Relaxed surfaces of PdY2Ag (Fm-3m)

Miller indices refer to the conventional cell with roughly a = 7.2 Å. A slab's termination, or an adsorbate's site, needn't be the most stable one. Unless it was free, the lattice is the bulk crystal's, which may come from another functional.

A (110) slab (3 Ag, 3 Pd and 6 Y atoms), relaxed in RPBE:
12
Lattice="5.1158 0 0 0 7.2348 0 0 0 20.4158" pbc="T T F"
Y 2.558 1.788 7.686
Ag 0 3.617 7.654
Y 2.558 5.447 7.686
Pd 0 0 7.983
Ag 2.558 0 10.208
Y 0 1.831 10.208
Pd 2.558 3.617 10.208
Y 0 5.403 10.208
Pd 0 0 12.433
Y 2.558 1.788 12.73
Y 2.558 5.447 12.73
Ag 0 3.617 12.762

A (110) slab with O added as an adsorbate (3 Ag, 1 O, 3 Pd and 6 Y atoms), relaxed in RPBE with the first 8 atoms held:
13
Lattice="5.1158 0 0 0 7.2348 0 0 0 20.4158" pbc="T T F"
Y 2.558 1.788 6.436
Ag 0 3.617 6.404
Y 2.558 5.447 6.436
Pd 0 0 6.733
Ag 2.558 0 8.958
Y 0 1.831 8.958
Pd 2.558 3.617 8.958
Y 0 5.403 8.958
Pd 0.011 0 11.195
Ag 0.006 3.618 11.402
Y 2.563 1.872 11.661
Y 2.563 5.363 11.662
O 2.516 3.617 12.748
